Relaxed surfaces of ZnMg3Te4 (I-42m)

Miller indices refer to the conventional cell with roughly a = 6.4 Å, c = 12.7 Å. A slab's termination, or an adsorbate's site, needn't be the most stable one. Unless it was free, the lattice is the bulk crystal's, which may come from another functional.

A (102) slab with H2O added as an adsorbate (H2Mg12OTe16Zn4), relaxed in RPBE with the first 16 atoms held:
35
Lattice="6.5102 0 0 0 18.3936 0 0 0 21.3501" pbc="T T F"
Te 1.669 4.618 5.744
Te 1.692 9.296 5.777
Te 1.729 13.699 5.774
Te 1.535 18.377 5.828
Mg 2.918 2.281 6.573
Mg 2.94 6.94 6.569
Zn 2.914 11.487 6.604
Mg 2.919 16.084 6.57
Mg 0.178 4.599 8.119
Mg 0.158 9.22 8.134
Mg 0.133 13.78 8.088
Zn 0.17 18.387 8.122
Te 4.943 11.499 8.328
Te 5.071 16.157 8.338
Te 5.083 2.232 8.35
Te 5.01 6.898 8.43
Te 1.76 0.03 10.441
Te 1.814 4.647 10.464
Te 1.801 9.096 10.536
Te 1.681 13.789 10.521
Mg 3.481 2.346 10.731
Zn 3.436 6.83 10.698
Mg 3.395 16.084 10.71
Mg 3.358 11.488 10.752
Zn 6.153 13.795 12.233
Mg 6.124 9.202 12.274
Mg 6.183 18.348 12.293
Mg 0.009 4.629 12.672
Te 4.789 6.863 13.014
Te 4.96 2.305 13.132
Te 4.953 11.591 13.069
Te 4.936 15.988 13.066
H 2.247 5.437 13.996
O 1.56 4.752 14.146
H 2.078 3.939 14.306
